Relaxed structures from a DFT study of gaseous InMe(SiMe3); name: methyl(trimethylsilyl)indium

They can include metastable forms and fragments. An ion may have rearranged or come apart. Learned potentials proposed many of the starting structures.

The neutral form of InMe(SiMe3) (4 C, 12 H, 1 In and 1 Si atoms, doublet), relaxed in ωB97X-D3(BJ):
18
pbc="F F F"
In 0.072 -0.709 2.006
C -1.435 0.307 3.205
H -2.437 0.059 2.817
H -1.307 1.399 3.121
H -1.393 0.026 4.267
C -0.532 1.346 -1.059
Si 0.401 -0.193 -0.506
C 2.231 0.048 -0.863
C -0.219 -1.666 -1.498
H -0.191 2.24 -0.512
H -1.615 1.241 -0.884
H -0.378 1.53 -2.136
H 2.64 0.91 -0.311
H 2.395 0.228 -1.939
H 2.811 -0.842 -0.574
H 0.315 -2.588 -1.219
H -1.296 -1.837 -1.339
H -0.062 -1.497 -2.577

The cation of InMe(SiMe3) (4 C, 12 H, 1 In and 1 Si atoms, charge +1, singlet), relaxed in ωB97X-D3(BJ):
18
pbc="F F F"
In -0.594 0.047 1.605
C -1.325 0.104 3.575
H -2.385 -0.192 3.594
H -1.232 1.122 3.983
H -0.751 -0.588 4.211
C -0.461 1.452 -1.643
Si 0.297 -0.023 -0.803
C 2.146 0.087 -0.637
C -0.288 -1.649 -1.489
H -0.159 2.402 -1.176
H -1.56 1.402 -1.668
H -0.109 1.473 -2.689
H 2.469 1.026 -0.162
H 2.586 0.061 -1.649
H 2.568 -0.759 -0.074
H 0.114 -2.509 -0.933
H -1.386 -1.724 -1.512
H 0.069 -1.734 -2.53

The anion of InMe(SiMe3) (4 C, 12 H, 1 In and 1 Si atoms, charge -1, singlet), relaxed in ωB97X-D3(BJ):
18
pbc="F F F"
In -2.204 0.868 1.209
C -2.061 2.09 -0.717
H -2.274 1.425 -1.577
H -2.785 2.924 -0.746
H -1.047 2.505 -0.874
C 0.067 -1.022 -1.34
Si 0.049 -0.412 0.472
C 1.561 0.76 0.552
C 0.634 -1.943 1.459
H 1.046 -1.455 -1.619
H -0.148 -0.186 -2.028
H -0.704 -1.793 -1.509
H 2.484 0.261 0.2
H 1.394 1.652 -0.076
H 1.739 1.11 1.584
H -0.113 -2.754 1.406
H 0.767 -1.692 2.526
H 1.595 -2.338 1.078

The neutral form of In(SiMe3) (3 C, 9 H, 1 In and 1 Si atoms, singlet), relaxed in ωB97X-D3(BJ):
14
pbc="F F F"
In -2.751 -0.819 1.374
C -0.205 1.748 0.17
Si -0.442 -0.129 0.221
C 1.046 -0.849 1.143
C -0.338 -0.749 -1.564
H 0.753 2.01 -0.311
H -0.2 2.183 1.183
H -1.009 2.241 -0.4
H 1.009 -1.95 1.172
H 1.088 -0.49 2.185
H 1.99 -0.559 0.652
H -0.416 -1.847 -1.616
H 0.622 -0.46 -2.025
H -1.146 -0.328 -2.185

The cation of In(SiMe3) (3 C, 9 H, 1 In and 1 Si atoms, charge +1, doublet), relaxed in ωB97X-D3(BJ):
14
pbc="F F F"
In -2.6 -0.765 1.263
C -0.219 1.794 0.198
Si -0.201 -0.059 0.098
C 1.049 -0.896 1.185
C -0.355 -0.759 -1.613
H 0.715 2.174 -0.253
H -0.253 2.158 1.236
H -1.056 2.236 -0.364
H 0.936 -1.99 1.187
H 1.014 -0.529 2.222
H 2.056 -0.67 0.791
H -0.466 -1.854 -1.609
H 0.572 -0.525 -2.167
H -1.192 -0.315 -2.173

The anion of In(SiMe3) (3 C, 9 H, 1 In and 1 Si atoms, charge -1, doublet), relaxed in ωB97X-D3(BJ):
14
pbc="F F F"
In -2.876 -0.648 1.461
C -0.219 1.701 0.196
Si -0.528 -0.186 0.265
C 1.061 -0.86 1.09
C -0.311 -0.731 -1.556
H 0.746 1.933 -0.292
H -0.2 2.136 1.21
H -1.017 2.212 -0.37
H 1.051 -1.964 1.121
H 1.139 -0.506 2.131
H 1.971 -0.543 0.545
H -0.387 -1.828 -1.652
H 0.671 -0.421 -1.961
H -1.101 -0.294 -2.19
